Relaxed surfaces of MnCuGaS3 (I-42d)

Miller indices refer to the conventional cell with roughly a = 5.4 Å, c = 32.2 Å. A slab's termination, or an adsorbate's site, needn't be the most stable one. Unless it was free, the lattice is the bulk crystal's, which may come from another functional.

A (110) slab (12 Cu, 12 Ga, 12 Mn and 36 S atoms), relaxed in r2SCAN:
72
Lattice="7.5848 0 0 -3.7924 16.2007 0 0 0 23.8085" pbc="T T F"
S -0.013 9.694 6.788
S 3.754 4.002 6.879
S -0.032 14.685 6.999
S 3.802 14.715 6.983
S -0.003 4.044 7.172
S 3.796 9.556 7.203
Mn 1.718 8.507 7.64
Ga -1.92 13.74 7.64
Cu 1.951 3.028 7.69
Ga 5.579 3.135 7.674
Mn -1.717 8.491 7.688
Cu 1.898 13.803 7.679
Cu 3.835 5.131 8.863
Cu 0.017 10.556 8.889
Mn 0.004 16.082 8.929
Mn 3.753 16.089 8.939
S 1.96 6.59 9.007
S 1.885 1.319 9.141
S 5.664 1.36 9.051
Ga 0.069 5.316 9.063
S 5.713 6.557 9.059
Ga 3.775 10.829 9.063
S -1.845 12.038 9.117
S 1.841 12.062 9.108
Cu 5.7 2.69 10.948
S 3.787 3.986 10.904
Mn 1.927 8.029 10.941
S -0.007 9.457 10.932
Cu -1.883 13.438 10.949
S 0.031 14.725 10.938
S 3.758 14.691 10.934
Ga 1.89 2.676 10.993
S 0.005 4.006 10.976
Mn 5.672 8.007 10.964
S 3.812 9.502 10.955
Ga 1.881 13.373 10.998
Ga 3.777 5.273 12.811
Ga -0.006 10.776 12.816
S -1.891 12.107 12.833
Mn 3.776 16.107 12.845
S 1.889 1.357 12.878
S 5.709 1.402 12.854
Cu 0.013 5.338 12.86
S 1.927 6.625 12.871
S 5.654 6.591 12.876
Cu 3.804 10.79 12.862
S 1.891 12.087 12.905
Mn 0.031 16.129 12.869
Ga 5.671 2.729 14.747
S 0.051 3.937 14.692
S 3.738 3.962 14.701
S -0.011 9.42 14.668
Ga -1.827 13.417 14.746
S 3.817 14.657 14.75
S 3.768 9.461 14.758
S 0.064 14.691 14.802
Cu 1.913 2.456 14.921
Mn 1.9 7.982 14.88
Mn 5.649 7.989 14.87
Cu 1.939 13.231 14.947
Mn 0.18 0.391 16.12
Cu 3.794 5.702 16.131
Cu 0.055 11.129 16.119
Ga 3.683 11.236 16.135
Mn 3.614 0.406 16.17
Ga -0.023 5.639 16.169
S 5.692 1.456 16.606
S -1.899 12.145 16.637
S 1.864 6.584 16.81
S 5.698 6.615 16.826
S 1.858 12.102 16.931
S 1.883 1.594 17.022

A (105) slab (12 Cu, 12 Ga, 12 Mn and 36 S atoms), relaxed in r2SCAN with the first 26 atoms held:
72
Lattice="5.3633 0 0 -2.6816 21.0295 0 0 0 26.4367" pbc="T T F"
S 1.353 0.264 11.033
Cu 2.682 19.445 11.272
S -1.36 17.567 11.458
Cu 2.682 15.688 11.644
S -1.329 13.84 11.882
Mn 2.682 11.882 11.974
S 4.001 9.903 12.092
Ga 2.682 8.04 12.276
S 4.022 6.185 12.506
Cu 2.682 4.319 12.676
S 4.044 2.476 12.907
Mn 2.682 0.512 13.007
S 1.329 19.556 13.132
Ga 0 17.7 13.309
S 1.36 15.857 13.523
Ga 0 14.014 13.738
S 1.329 12.157 13.915
Mn 0 10.172 14.04
S 1.362 8.208 14.14
Cu 0 6.366 14.371
S 1.341 4.5 14.541
Ga 0 2.644 14.771
S 1.319 0.782 14.955
Mn 2.682 19.832 15.073
S -1.329 17.874 15.165
Cu 2.682 16.025 15.403
S -1.097 20.9 7.09
S -1.237 17.255 7.671
Cu 0.056 1.089 7.884
S -1.323 13.282 7.902
Cu -2.308 19.234 7.979
S 4.074 9.555 8.093
Mn 3.034 15.344 8.374
S 4.246 5.947 8.631
Ga 3.097 11.398 8.651
S 3.87 1.994 9.014
Cu 3.083 7.825 9.037
Ga 2.578 0.039 9.087
Mn 2.959 4.153 9.291
S 1.355 19.296 9.408
Ga -0.037 17.478 9.547
S 1.256 15.578 9.841
Mn -0.005 13.579 9.884
S 1.323 11.586 10.029
Cu -0.177 9.748 10.081
S 1.334 7.962 10.418
Ga -0.023 6.111 10.587
Mn -0.026 2.179 10.921
S 1.25 4.204 10.871
S -1.343 14.145 15.587
Cu 2.611 12.343 15.832
S 3.977 10.446 15.971
Mn 2.65 8.46 16.145
S 3.926 6.481 16.16
Ga 2.65 4.563 16.467
S 4.015 2.732 16.635
Cu 2.509 0.942 16.966
S 1.323 20.135 17.017
S 1.272 16.131 17.206
Mn 0.009 18.125 17.17
Ga 0.369 10.635 17.336
Mn 0.364 6.689 17.618
Ga -0.072 14.261 17.558
S 1.423 12.495 17.782
Cu 0.403 2.889 18.018
S 1.327 8.791 18.124
S 1.504 4.818 18.376
Ga -2.263 20.326 18.394
Mn 3.032 16.347 18.736
S 1.388 1.152 18.947
S -1.325 18.443 19.136
S -1.283 14.422 19.368

A (106) slab (24 Cu, 24 Ga, 24 Mn and 72 S atoms), relaxed in r2SCAN:
144
Lattice="5.3633 0 0 0 45.6659 0 0 0 23.9644" pbc="T T F"
S 3.98 7.643 6.864
S 3.987 -0.004 7.04
S 3.936 11.405 6.997
S 4.092 23 6.961
S 4.029 26.93 7.031
S 4.055 34.382 7.017
S 3.984 19.223 7.123
S 4.101 38.319 7.074
S 4.005 41.921 7.064
S 4.106 3.932 7.177
S 4.036 15.42 7.152
S 4.044 30.611 7.269
Ga 3.023 9.448 7.578
Mn 3.032 24.887 7.645
Cu 3.016 5.834 7.677
Mn 2.963 13.443 7.679
Cu 2.995 17.348 7.686
Cu 3.042 21.195 7.686
Mn 3.045 36.286 7.728
Mn 2.969 1.996 7.786
Ga 3.026 28.7 7.83
Cu 3.053 32.572 7.801
Ga 3.059 40.053 7.865
Ga 3.244 43.801 8.047
Cu 5.132 7.666 8.837
Ga 5.242 19.169 8.944
S 1.242 9.521 8.97
Mn 5.31 11.545 8.951
Ga 5.248 15.505 9.034
Mn 5.231 22.977 8.992
Cu 5.18 26.777 9.016
Mn 5.205 34.423 9.034
Mn 5.218 0.057 9.087
Ga 5.27 3.997 9.088
S 1.258 5.856 9.069
S 1.167 13.55 9.146
S 1.273 17.301 9.094
S 1.263 21.017 9.053
Ga 0.005 30.632 9.132
Cu 5.155 38.221 9.118
Cu 5.19 41.994 9.073
S 1.265 24.965 9.215
S 1.233 28.66 9.175
S 1.277 32.509 9.15
S 1.277 40.103 9.242
S 1.287 43.807 9.182
S 1.161 2.054 9.262
S 1.248 36.404 9.282
S 3.909 7.683 10.834
Ga 2.599 5.798 10.936
S 3.934 11.601 10.947
Cu 2.598 13.502 10.942
S 3.916 15.38 10.942
S 4.011 19.139 10.928
Cu 2.615 2.065 11.044
S 3.961 3.947 11.018
Mn 2.567 9.646 10.959
Cu 2.62 17.309 10.953
Mn 2.653 21.097 10.975
S 3.946 26.802 10.989
Cu 2.628 28.693 11.013
S 4.019 30.543 10.99
S 3.931 41.915 11.033
S 3.975 0.202 11.136
S 3.959 23.096 11.073
Ga 2.588 24.93 11.092
Mn 2.692 32.535 11.094
S 3.981 34.559 11.118
S 3.956 38.231 11.103
Ga 2.565 36.337 11.168
Ga 2.576 40.048 11.171
Mn 2.597 43.912 11.208
S 1.293 5.858 12.828
Mn 5.278 7.815 12.756
Ga 5.258 11.68 12.791
Ga 5.246 15.39 12.794
S 1.3 17.169 12.844
S 1.279 2.114 12.946
Cu 5.296 3.996 12.919
S 1.249 9.812 12.929
S 1.274 13.496 12.859
Mn 0.01 19.191 12.868
Cu 5.31 23.034 12.949
Ga 5.27 26.797 12.87
S 1.277 28.631 12.889
Ga 5.281 0.263 13.028
S 1.337 21.184 12.972
S 1.265 24.925 12.973
Mn 5.335 30.63 12.987
S 1.33 32.588 13.034
Cu 5.301 34.418 13.009
S 1.235 36.347 13.02
Cu 5.28 38.224 13.02
S 1.252 40.126 13.015
Mn 5.248 42.081 13.004
S 1.228 44.043 13.129
S 3.844 4.006 14.702
S 3.959 11.623 14.72
S 3.929 15.322 14.68
S 3.946 26.762 14.747
S 3.968 7.919 14.781
Cu 2.474 13.505 14.844
S 3.959 19.218 14.811
Ga 2.687 21.095 14.83
S 3.915 23.067 14.787
S 3.848 38.176 14.816
S 3.94 0.204 14.894
Ga 2.589 2.064 14.876
Mn 2.537 6.003 14.877
Cu 2.507 9.731 14.888
Mn 2.523 17.304 14.928
Cu 2.499 24.95 14.946
S 3.945 30.71 14.909
S 3.954 34.426 14.868
Ga 2.567 36.222 14.928
Mn 2.55 28.75 14.97
Ga 2.56 32.558 15.019
Mn 2.628 40.182 15.011
S 3.923 42.206 14.993
Cu 2.45 44.061 15.127
Ga 0.563 7.926 15.915
Ga 0.378 11.674 16.097
Ga 0.344 23.027 16.132
Mn 0.288 4.065 16.179
Mn 0.364 15.441 16.234
Cu 0.371 19.155 16.161
Cu 0.335 0.227 16.287
Mn 0.35 26.84 16.317
Cu 0.361 30.532 16.276
Cu 0.314 34.379 16.276
Mn 0.281 38.283 16.283
Ga 0.341 42.278 16.385
S 1.362 21.116 16.693
S 1.425 2.128 16.787
S 1.302 32.504 16.839
S 1.355 36.306 16.81
S 1.305 6.065 16.923
S 1.324 9.805 16.898
S 1.419 13.407 16.889
S 1.373 17.345 16.945
S 1.347 24.797 16.931
S 1.41 28.727 17.001
S 1.254 40.321 16.965
S 1.299 44.084 17.099

A (112) slab (12 Cu, 12 Ga, 12 Mn and 36 S atoms, net moment 1 μB), relaxed in r2SCAN with the first 24 atoms held:
72
Lattice="7.5848 0 0 0 16.6386 0 0 0 24.448" pbc="T T F"
Mn 1.896 6.591 10.833
Mn 5.689 6.591 10.833
Mn 0 14.91 10.833
Mn 3.792 14.91 10.833
S 0.007 8.007 11.14
S 5.682 16.327 11.14
S 3.785 7.996 11.186
S 1.903 16.316 11.186
Ga 0 3.464 12.048
Ga 5.689 11.783 12.048
Cu 3.792 3.508 12.059
Cu 1.896 11.828 12.059
S 1.872 4.749 12.342
S 3.816 13.068 12.342
S 5.712 4.745 12.355
S 7.561 13.065 12.355
Ga 1.896 0.533 13.31
Cu 5.689 0.489 13.299
Cu 0 8.808 13.299
Ga 3.792 8.853 13.31
S 3.806 1.786 13.589
S 7.571 1.779 13.615
S 1.882 10.105 13.589
S 5.702 10.099 13.615
S 1.903 0.892 7.145
S 3.778 9.263 7.156
S 5.695 0.635 7.467
S 7.581 8.895 7.525
Mn 0.187 16.147 7.703
Mn 3.606 16.152 7.76
Mn 2.113 7.919 7.871
Mn 5.459 7.937 7.852
Ga 1.923 12.536 8.196
S 1.928 5.622 8.548
S 5.669 5.647 8.532
S 0.068 13.985 8.569
S 3.778 13.959 8.612
Cu 5.732 12.959 8.929
Ga 3.811 4.504 9.021
Cu 7.575 4.601 8.956
Cu 1.867 1.129 9.408
Cu 3.769 9.549 9.449
Ga 5.73 1.361 9.593
Ga 0.03 9.763 9.636
S 0.051 2.605 9.907
S 5.655 10.943 9.895
S 3.74 2.526 9.966
S 1.943 10.952 9.956
Mn 1.912 5.604 14.647
Mn 5.687 5.601 14.644
Mn 0.005 13.911 14.628
Mn 3.777 13.918 14.626
S 3.811 7.067 14.732
S 1.879 15.391 14.737
S 7.584 7.047 14.79
S 5.692 15.367 14.786
Ga 3.75 2.716 15.813
Ga 1.944 11.036 15.814
Cu 7.575 2.522 15.928
Cu 5.699 10.854 15.932
S 5.69 3.825 16.12
S 0.005 12.145 16.126
S 1.874 3.871 16.195
S 3.815 12.197 16.199
Cu 1.857 0.085 16.538
Ga 5.75 0.132 16.543
Cu 3.842 8.403 16.534
Ga 7.531 8.457 16.549
S 3.797 0.923 17.276
S 1.902 9.239 17.278
S 0.01 0.831 17.458
S 5.685 9.155 17.458
